Relaxed surfaces of Nb18N19 (C2)

Miller indices refer to the conventional cell with roughly a = 18.7 Å, b = 5.1 Å, c = 9.1 Å, beta = 108.8°. A slab's termination, or an adsorbate's site, needn't be the most stable one. Unless it was free, the lattice is the bulk crystal's, which may come from another functional.

A (010) slab (57 N and 54 Nb atoms, net moment 1.5 μB), relaxed in RPBE with the first 55 atoms held:
111
Lattice="9.0871 0 0 3.1854 17.8042 0 0 0 22.5194" pbc="T T F"
Nb 6.526 0.881 9.95
Nb 3.72 1.875 9.92
Nb 0.984 2.777 9.906
Nb 7.377 3.746 9.917
Nb 4.67 4.696 9.93
Nb 1.949 5.618 9.93
Nb 8.332 6.563 9.95
Nb 2.938 8.423 9.948
Nb 9.335 9.381 9.948
Nb 3.941 11.241 9.95
Nb 10.324 12.186 9.93
Nb 7.602 13.109 9.93
Nb 4.895 14.058 9.917
Nb 11.289 15.027 9.906
Nb 8.552 15.93 9.92
Nb 5.746 16.923 9.95
Nb 5.647 7.525 9.97
Nb 6.625 10.279 9.97
N 5.062 1.4 11.646
N 2.325 2.337 11.638
N 8.735 3.256 11.642
N 6.983 6.938 11.602
N 4.213 7.88 11.602
N 8.06 9.924 11.602
N 5.289 10.866 11.602
N 3.538 14.548 11.642
N 9.947 15.467 11.638
N 7.21 16.405 11.646
N 6.004 4.225 11.657
N 3.311 5.154 11.656
N 9.671 6.107 11.657
N 1.593 8.902 11.667
N 2.601 11.697 11.657
N 8.962 12.651 11.656
N 6.268 13.579 11.657
N 7.709 0.472 11.794
N 4.563 17.332 11.794
Nb 3.199 0.479 12.528
Nb 0.489 1.377 12.55
Nb 6.892 2.339 12.529
Nb 4.187 3.284 12.51
Nb 1.466 4.207 12.51
Nb 7.846 5.156 12.497
Nb 5.153 6.125 12.486
Nb 2.416 7.028 12.5
Nb 8.697 8.021 12.53
Nb 3.575 9.784 12.53
Nb 9.857 10.777 12.5
Nb 7.12 11.679 12.486
Nb 4.427 12.649 12.497
Nb 10.807 13.598 12.51
Nb 8.085 14.52 12.51
Nb 5.381 15.465 12.529
Nb 11.783 16.427 12.55
Nb 9.074 17.325 12.528
N 4.544 0.002 9.328
N 1.823 0.937 9.316
N 8.251 1.858 9.316
N 5.555 2.805 9.333
N 2.829 3.743 9.316
N 9.213 4.685 9.321
N 6.501 5.637 9.303
N 3.819 6.566 9.3
N 10.186 7.499 9.337
N 2.086 10.308 9.338
N 8.457 11.235 9.298
N 5.767 12.166 9.302
N 3.061 13.121 9.321
N 9.445 14.064 9.314
N 6.716 15.003 9.33
N 4.022 15.947 9.317
N 10.45 16.868 9.315
N 7.46 8.444 9.363
N 4.811 9.358 9.364
Nb 0 0 9.944
N 2.842 3.754 14.245
N 9.216 4.663 14.211
N 10.107 7.505 14.206
N 2.139 10.322 14.229
N 8.582 11.335 14.232
N 5.764 12.265 14.235
N 3.081 13.14 14.221
N 9.444 14.062 14.247
N 6.724 15.002 14.244
N 4.545 -0.001 14.263
N 1.945 1.02 14.28
N 8.222 1.965 14.271
N 5.555 2.813 14.25
N 6.527 5.614 14.26
N 3.736 6.567 14.26
N 4.054 15.861 14.268
N 10.325 16.782 14.286
N 7.562 8.397 14.628
N 4.642 9.372 14.64
Nb 5.694 7.661 14.736
Nb 6.477 0.912 15
Nb 0.999 2.821 15.018
Nb 9.27 9.426 14.986
Nb 4.004 11.267 15.008
Nb 7.613 13.106 14.996
Nb 11.287 15.001 15.011
Nb 5.796 16.912 14.989
Nb 3.743 1.897 15.062
Nb 7.377 3.745 15.06
Nb 4.673 4.723 15.057
Nb 1.929 5.587 15.062
Nb 8.358 6.501 15.103
Nb 2.822 8.408 15.076
Nb 10.373 12.218 15.061
Nb 4.91 14.066 15.061
Nb 8.53 15.906 15.077

A (010) slab (57 N and 54 Nb atoms, net moment 1.4 μB), relaxed in RPBE with the first 55 atoms held:
111
Lattice="9.0871 0 0 3.1854 17.8042 0 0 0 22.5194" pbc="T T F"
N 8.457 11.235 8.048
N 4.544 0.002 8.078
N 1.823 0.937 8.066
N 8.251 1.858 8.066
N 5.555 2.805 8.083
N 2.829 3.743 8.066
N 9.213 4.685 8.071
N 6.501 5.637 8.053
N 3.819 6.566 8.05
N 10.186 7.499 8.087
N 7.46 8.444 8.113
N 4.811 9.358 8.114
N 2.086 10.308 8.088
N 5.767 12.166 8.052
N 3.061 13.121 8.071
N 9.445 14.064 8.064
N 6.716 15.003 8.08
N 4.022 15.947 8.067
N 10.45 16.868 8.065
Nb 0 0 8.694
Nb 6.526 0.881 8.7
Nb 3.72 1.875 8.67
Nb 0.984 2.777 8.656
Nb 7.377 3.746 8.667
Nb 4.67 4.696 8.68
Nb 1.949 5.618 8.68
Nb 8.332 6.563 8.7
Nb 5.647 7.525 8.72
Nb 2.938 8.423 8.698
Nb 9.335 9.381 8.698
Nb 6.625 10.279 8.72
Nb 3.941 11.241 8.7
Nb 10.324 12.186 8.68
Nb 7.602 13.109 8.68
Nb 4.895 14.058 8.667
Nb 11.289 15.027 8.656
Nb 8.552 15.93 8.67
Nb 5.746 16.923 8.7
N 5.062 1.4 10.396
N 2.325 2.337 10.388
N 8.735 3.256 10.392
N 6.004 4.225 10.407
N 3.311 5.154 10.406
N 9.671 6.107 10.407
N 6.983 6.938 10.352
N 4.213 7.88 10.352
N 1.593 8.902 10.417
N 8.06 9.924 10.352
N 5.289 10.866 10.352
N 2.601 11.697 10.407
N 8.962 12.651 10.406
N 6.268 13.579 10.407
N 3.538 14.548 10.392
N 9.947 15.467 10.388
N 7.21 16.405 10.396
N 7.766 0.456 10.48
N 4.507 17.352 10.478
Nb 3.212 0.492 11.285
Nb 0.509 1.426 11.35
Nb 6.89 2.357 11.282
Nb 4.19 3.294 11.281
Nb 1.474 4.213 11.264
Nb 7.845 5.152 11.27
Nb 5.15 6.136 11.254
Nb 2.408 7.031 11.279
Nb 8.704 8.004 11.283
Nb 3.547 9.785 11.292
Nb 9.861 10.784 11.28
Nb 7.123 11.672 11.289
Nb 4.435 12.659 11.269
Nb 10.807 13.596 11.268
Nb 8.088 14.516 11.272
Nb 5.385 15.456 11.281
Nb 11.766 16.384 11.344
Nb 9.064 17.318 11.291
N 4.547 0.002 13.022
N 1.954 1.032 13.041
N 8.225 1.977 13.03
N 5.559 2.818 13.011
N 2.846 3.762 13.008
N 9.22 4.667 12.972
N 6.523 5.619 13.025
N 3.735 6.571 13.029
N 10.103 7.504 12.972
N 2.133 10.326 12.998
N 8.581 11.339 13.008
N 5.767 12.269 13.01
N 3.082 13.139 12.984
N 9.444 14.061 13.007
N 6.724 15.005 13
N 4.055 15.856 13.027
N 10.321 16.777 13.049
N 7.555 8.396 13.391
N 4.635 9.373 13.398
Nb 5.689 7.658 13.512
Nb 6.486 0.916 13.75
Nb 9.261 9.42 13.749
Nb 5.792 16.916 13.739
Nb 3.749 1.899 13.824
Nb 1.008 2.845 13.797
Nb 7.377 3.745 13.825
Nb 4.674 4.728 13.826
Nb 1.927 5.587 13.831
Nb 2.818 8.413 13.842
Nb 4.005 11.267 13.771
Nb 10.375 12.224 13.828
Nb 7.619 13.12 13.773
Nb 4.912 14.074 13.825
Nb 11.281 14.985 13.791
Nb 8.527 15.907 13.839
Nb 8.357 6.503 13.867

A (010) slab (57 N and 54 Nb atoms, net moment 1.5 μB), relaxed in RPBE with the first 73 atoms held:
111
Lattice="9.0871 0 0 3.1854 17.8042 0 0 0 22.5194" pbc="T T F"
Nb 3.743 1.897 6.207
Nb 7.377 3.745 6.209
Nb 4.673 4.723 6.212
Nb 1.929 5.587 6.207
Nb 8.358 6.501 6.166
Nb 2.822 8.408 6.193
Nb 10.373 12.218 6.208
Nb 4.91 14.066 6.209
Nb 8.53 15.906 6.193
Nb 6.477 0.912 6.27
Nb 0.999 2.821 6.252
Nb 9.27 9.426 6.283
Nb 4.004 11.267 6.261
Nb 7.613 13.106 6.274
Nb 11.287 15.001 6.258
Nb 5.796 16.912 6.28
Nb 5.694 7.661 6.534
N 7.562 8.397 6.642
N 4.642 9.372 6.63
N 4.545 -0.001 7.006
N 1.945 1.02 6.99
N 8.222 1.965 6.999
N 5.555 2.813 7.019
N 2.842 3.754 7.024
N 6.527 5.614 7.009
N 3.736 6.567 7.009
N 2.139 10.322 7.041
N 8.582 11.335 7.038
N 5.764 12.265 7.034
N 3.081 13.14 7.048
N 9.444 14.062 7.022
N 6.724 15.002 7.025
N 4.054 15.861 7.002
N 10.325 16.782 6.983
N 9.216 4.663 7.059
N 10.107 7.505 7.064
Nb 3.199 0.479 8.741
Nb 0.489 1.377 8.72
Nb 6.892 2.339 8.74
Nb 8.697 8.021 8.74
Nb 3.575 9.784 8.74
Nb 5.381 15.465 8.74
Nb 11.783 16.427 8.72
Nb 9.074 17.325 8.741
Nb 4.187 3.284 8.76
Nb 1.466 4.207 8.759
Nb 7.846 5.156 8.772
Nb 5.153 6.125 8.783
Nb 2.416 7.028 8.769
Nb 9.857 10.777 8.769
Nb 7.12 11.679 8.783
Nb 4.427 12.649 8.772
Nb 10.807 13.598 8.759
Nb 8.085 14.52 8.76
N 7.709 0.472 9.475
N 4.563 17.332 9.475
N 5.062 1.4 9.624
N 2.325 2.337 9.632
N 8.735 3.256 9.628
N 6.004 4.225 9.612
N 3.311 5.154 9.614
N 9.671 6.107 9.612
N 1.593 8.902 9.602
N 2.601 11.697 9.612
N 8.962 12.651 9.614
N 6.268 13.579 9.612
N 3.538 14.548 9.628
N 9.947 15.467 9.632
N 7.21 16.405 9.624
N 6.983 6.938 9.668
N 4.213 7.88 9.667
N 8.06 9.924 9.667
N 5.289 10.866 9.668
Nb -0.001 -0.001 11.343
Nb 6.378 0.932 11.376
Nb 3.68 1.869 11.395
Nb 0.973 2.797 11.38
Nb 7.359 3.738 11.399
Nb 4.648 4.668 11.393
Nb 1.939 5.616 11.405
Nb 8.319 6.555 11.373
Nb 5.622 7.455 11.368
Nb 2.946 8.415 11.37
Nb 9.331 9.38 11.381
Nb 6.655 10.357 11.357
Nb 3.948 11.243 11.383
Nb 10.334 12.187 11.403
Nb 7.621 13.125 11.388
Nb 4.912 14.066 11.401
Nb 11.297 15.003 11.382
Nb 8.591 15.931 11.394
Nb 5.893 16.865 11.378
N 7.456 8.448 11.939
N 4.818 9.354 11.938
N 4.543 -0.001 11.997
N 1.832 0.922 11.965
N 8.218 1.859 11.962
N 5.52 2.805 11.993
N 2.813 3.738 11.993
N 9.199 4.681 11.986
N 6.486 5.622 12.016
N 3.805 6.549 12.017
N 10.179 7.497 11.975
N 2.093 10.306 11.976
N 8.47 11.251 12.018
N 5.782 12.179 12.017
N 3.074 13.122 11.988
N 9.459 14.064 11.993
N 6.75 14.998 11.994
N 4.053 15.943 11.963
N 10.439 16.879 11.965

A (010) slab with CO added as an adsorbate (1 C, 57 N, 54 Nb and 1 O atoms, net moment 1.4 μB), relaxed in RPBE with the first 55 atoms held:
113
Lattice="9.0871 0 0 3.1854 17.8042 0 0 0 22.5194" pbc="T T F"
N 8.457 11.235 8.048
N 4.544 0.002 8.078
N 1.823 0.937 8.066
N 8.251 1.858 8.066
N 5.555 2.805 8.083
N 2.829 3.743 8.066
N 9.213 4.685 8.071
N 6.501 5.637 8.053
N 3.819 6.566 8.05
N 10.186 7.499 8.087
N 7.46 8.444 8.113
N 4.811 9.358 8.114
N 2.086 10.308 8.088
N 5.767 12.166 8.052
N 3.061 13.121 8.071
N 9.445 14.064 8.064
N 6.716 15.003 8.08
N 4.022 15.947 8.067
N 10.45 16.868 8.065
Nb 0 0 8.694
Nb 6.526 0.881 8.7
Nb 3.72 1.875 8.67
Nb 0.984 2.777 8.656
Nb 7.377 3.746 8.667
Nb 4.67 4.696 8.68
Nb 1.949 5.618 8.68
Nb 8.332 6.563 8.7
Nb 5.647 7.525 8.72
Nb 2.938 8.423 8.698
Nb 9.335 9.381 8.698
Nb 6.625 10.279 8.72
Nb 3.941 11.241 8.7
Nb 10.324 12.186 8.68
Nb 7.602 13.109 8.68
Nb 4.895 14.058 8.667
Nb 11.289 15.027 8.656
Nb 8.552 15.93 8.67
Nb 5.746 16.923 8.7
N 5.062 1.4 10.396
N 2.325 2.337 10.388
N 8.735 3.256 10.392
N 6.004 4.225 10.407
N 3.311 5.154 10.406
N 9.671 6.107 10.407
N 6.983 6.938 10.352
N 4.213 7.88 10.352
N 1.593 8.902 10.417
N 8.06 9.924 10.352
N 5.289 10.866 10.352
N 2.601 11.697 10.407
N 8.962 12.651 10.406
N 6.268 13.579 10.407
N 3.538 14.548 10.392
N 9.947 15.467 10.388
N 7.21 16.405 10.396
N 7.762 0.455 10.484
N 4.502 17.353 10.478
Nb 3.212 0.496 11.28
Nb 6.887 2.357 11.282
Nb 4.191 3.299 11.28
Nb 1.478 4.211 11.255
Nb 7.844 5.153 11.272
Nb 5.161 6.158 11.275
Nb 2.406 7.038 11.29
Nb 8.694 8.012 11.256
Nb 3.552 9.779 11.295
Nb 9.861 10.78 11.28
Nb 7.115 11.648 11.287
Nb 4.437 12.658 11.265
Nb 10.808 13.591 11.27
Nb 8.088 14.521 11.284
Nb 5.378 15.458 11.277
Nb 11.76 16.382 11.348
Nb 9.063 17.319 11.294
Nb 0.506 1.427 11.354
N 4.551 0.006 13.026
N 1.951 1.054 13.038
N 8.22 1.98 13.032
N 5.555 2.826 13.016
N 2.849 3.769 12.996
N 9.233 4.638 12.958
N 6.495 5.662 13.036
N 10.062 7.512 12.993
N 2.14 10.341 12.99
N 8.553 11.278 13.039
N 5.761 12.263 12.998
N 3.093 13.13 12.98
N 9.458 14.057 13.04
N 6.715 15.021 12.977
N 4.037 15.839 13.037
N 3.737 6.593 13.064
N 10.307 16.767 13.06
N 4.628 9.372 13.363
Nb 5.716 7.73 13.689
Nb 5.776 16.939 13.71
Nb 6.482 0.908 13.755
Nb 3.745 1.906 13.826
Nb 1.009 2.857 13.803
Nb 7.373 3.748 13.822
Nb 4.67 4.739 13.821
Nb 1.914 5.583 13.816
Nb 2.757 8.448 13.842
Nb 8.989 9.334 13.75
Nb 4.011 11.26 13.764
Nb 10.405 12.182 13.804
Nb 7.613 13.111 13.829
Nb 4.92 14.059 13.817
Nb 11.286 14.968 13.795
Nb 8.332 6.482 13.874
Nb 8.504 15.904 13.853
N 7.47 8.243 14.525
C 7.247 14.134 15.638
O 7.11 14.478 16.763

A (010) slab with CO added as an adsorbate (1 C, 57 N, 54 Nb and 1 O atoms, net moment 1.5 μB), relaxed in RPBE with the first 55 atoms held:
113
Lattice="9.0871 0 0 3.1854 17.8042 0 0 0 22.5194" pbc="T T F"
N 8.457 11.235 8.048
N 4.544 0.002 8.078
N 1.823 0.937 8.066
N 8.251 1.858 8.066
N 5.555 2.805 8.083
N 2.829 3.743 8.066
N 9.213 4.685 8.071
N 6.501 5.637 8.053
N 3.819 6.566 8.05
N 10.186 7.499 8.087
N 7.46 8.444 8.113
N 4.811 9.358 8.114
N 2.086 10.308 8.088
N 5.767 12.166 8.052
N 3.061 13.121 8.071
N 9.445 14.064 8.064
N 6.716 15.003 8.08
N 4.022 15.947 8.067
N 10.45 16.868 8.065
Nb 0 0 8.694
Nb 6.526 0.881 8.7
Nb 3.72 1.875 8.67
Nb 0.984 2.777 8.656
Nb 7.377 3.746 8.667
Nb 4.67 4.696 8.68
Nb 1.949 5.618 8.68
Nb 8.332 6.563 8.7
Nb 5.647 7.525 8.72
Nb 2.938 8.423 8.698
Nb 9.335 9.381 8.698
Nb 6.625 10.279 8.72
Nb 3.941 11.241 8.7
Nb 10.324 12.186 8.68
Nb 7.602 13.109 8.68
Nb 4.895 14.058 8.667
Nb 11.289 15.027 8.656
Nb 8.552 15.93 8.67
Nb 5.746 16.923 8.7
N 5.062 1.4 10.396
N 2.325 2.337 10.388
N 8.735 3.256 10.392
N 6.004 4.225 10.407
N 3.311 5.154 10.406
N 9.671 6.107 10.407
N 6.983 6.938 10.352
N 4.213 7.88 10.352
N 1.593 8.902 10.417
N 8.06 9.924 10.352
N 5.289 10.866 10.352
N 2.601 11.697 10.407
N 8.962 12.651 10.406
N 6.268 13.579 10.407
N 3.538 14.548 10.392
N 9.947 15.467 10.388
N 7.21 16.405 10.396
N 7.765 0.455 10.478
N 4.511 17.349 10.478
Nb 3.208 0.49 11.31
Nb 0.507 1.425 11.348
Nb 6.889 2.357 11.279
Nb 4.189 3.295 11.277
Nb 1.473 4.213 11.263
Nb 7.845 5.154 11.27
Nb 5.149 6.135 11.253
Nb 2.408 7.031 11.28
Nb 8.705 8.005 11.283
Nb 3.545 9.782 11.29
Nb 9.858 10.784 11.279
Nb 7.12 11.675 11.294
Nb 4.433 12.644 11.285
Nb 10.81 13.595 11.263
Nb 8.097 14.517 11.26
Nb 5.389 15.464 11.28
Nb 11.764 16.385 11.332
Nb 9.066 17.318 11.299
N 6.759 15.013 12.917
N 8.225 1.983 13.021
N 5.56 2.824 13.01
N 2.845 3.764 12.999
N 9.219 4.667 12.973
N 6.523 5.618 13.027
N 3.729 6.571 13.031
N 10.104 7.506 12.975
N 2.131 10.324 12.989
N 8.586 11.351 13.014
N 5.762 12.268 13.025
N 3.061 13.129 13.006
N 9.45 14.067 12.993
N 4.073 15.854 12.993
N 10.328 16.775 13.035
N 4.551 0.01 13.083
N 1.946 1.015 13.069
N 7.555 8.404 13.402
N 4.635 9.374 13.383
Nb 5.69 7.669 13.491
Nb 6.501 0.925 13.745
Nb 3.752 1.928 13.824
Nb 1.005 2.84 13.795
Nb 7.375 3.75 13.823
Nb 4.671 4.73 13.826
Nb 1.927 5.583 13.824
Nb 2.815 8.422 13.844
Nb 9.263 9.426 13.752
Nb 3.983 11.248 13.784
Nb 10.37 12.23 13.824
Nb 7.599 13.142 13.768
Nb 11.279 14.994 13.78
Nb 8.568 15.881 13.849
Nb 5.758 16.883 13.812
Nb 8.358 6.506 13.867
Nb 4.932 14.102 13.878
C 6.079 15.074 15.271
O 6.957 16.013 15.499

A (010) slab (57 N and 54 Nb atoms, net moment 0.1 μB), relaxed in RPBE with the first 55 atoms held:
111
Lattice="9.0871 0 0 3.1854 17.8042 0 0 0 22.5194" pbc="T T F"
N 8.457 11.235 8.048
N 4.544 0.002 8.078
N 1.823 0.937 8.066
N 8.251 1.858 8.066
N 5.555 2.805 8.083
N 2.829 3.743 8.066
N 9.213 4.685 8.071
N 6.501 5.637 8.053
N 3.819 6.566 8.05
N 10.186 7.499 8.087
N 7.46 8.444 8.113
N 4.811 9.358 8.114
N 2.086 10.308 8.088
N 5.767 12.166 8.052
N 3.061 13.121 8.071
N 9.445 14.064 8.064
N 6.716 15.003 8.08
N 4.022 15.947 8.067
N 10.45 16.868 8.065
Nb 0 0 8.694
Nb 6.526 0.881 8.7
Nb 3.72 1.875 8.67
Nb 0.984 2.777 8.656
Nb 7.377 3.746 8.667
Nb 4.67 4.696 8.68
Nb 1.949 5.618 8.68
Nb 8.332 6.563 8.7
Nb 5.647 7.525 8.72
Nb 2.938 8.423 8.698
Nb 9.335 9.381 8.698
Nb 6.625 10.279 8.72
Nb 3.941 11.241 8.7
Nb 10.324 12.186 8.68
Nb 7.602 13.109 8.68
Nb 4.895 14.058 8.667
Nb 11.289 15.027 8.656
Nb 8.552 15.93 8.67
Nb 5.746 16.923 8.7
N 5.062 1.4 10.396
N 2.325 2.337 10.388
N 8.735 3.256 10.392
N 6.004 4.225 10.407
N 3.311 5.154 10.406
N 9.671 6.107 10.407
N 6.983 6.938 10.352
N 4.213 7.88 10.352
N 1.593 8.902 10.417
N 8.06 9.924 10.352
N 5.289 10.866 10.352
N 2.601 11.697 10.407
N 8.962 12.651 10.406
N 6.268 13.579 10.407
N 3.538 14.548 10.392
N 9.947 15.467 10.388
N 7.21 16.405 10.396
N 7.764 0.454 10.482
N 4.505 17.353 10.48
Nb 3.212 0.493 11.286
Nb 6.888 2.357 11.281
Nb 4.191 3.298 11.279
Nb 1.478 4.211 11.255
Nb 7.844 5.154 11.273
Nb 5.161 6.159 11.275
Nb 2.406 7.038 11.291
Nb 8.695 8.013 11.256
Nb 3.55 9.781 11.296
Nb 9.861 10.779 11.281
Nb 7.117 11.662 11.289
Nb 4.432 12.66 11.266
Nb 10.805 13.593 11.268
Nb 8.086 14.512 11.273
Nb 5.384 15.456 11.281
Nb 11.764 16.382 11.345
Nb 9.063 17.318 11.292
Nb 0.506 1.426 11.354
N 4.546 0 13.025
N 8.219 1.978 13.028
N 5.555 2.827 13.016
N 2.848 3.768 12.992
N 9.232 4.636 12.957
N 6.495 5.663 13.037
N 10.062 7.511 12.993
N 2.129 10.34 13.002
N 8.555 11.292 13.04
N 5.767 12.272 12.999
N 3.077 13.133 12.983
N 9.444 14.043 13.014
N 6.723 15.001 13.003
N 4.049 15.851 13.029
N 10.317 16.768 13.049
N 1.951 1.041 13.051
N 3.735 6.593 13.064
N 4.628 9.377 13.359
Nb 6.483 0.915 13.747
Nb 5.709 7.725 13.694
Nb 8.986 9.329 13.744
Nb 5.786 16.914 13.733
Nb 3.744 1.906 13.824
Nb 1.008 2.854 13.802
Nb 7.374 3.745 13.822
Nb 4.667 4.738 13.822
Nb 1.914 5.581 13.819
Nb 2.759 8.448 13.842
Nb 4.007 11.261 13.757
Nb 10.384 12.198 13.816
Nb 7.604 13.111 13.769
Nb 4.91 14.071 13.825
Nb 11.275 14.973 13.8
Nb 8.527 15.902 13.836
Nb 8.33 6.484 13.875
N 7.465 8.24 14.526
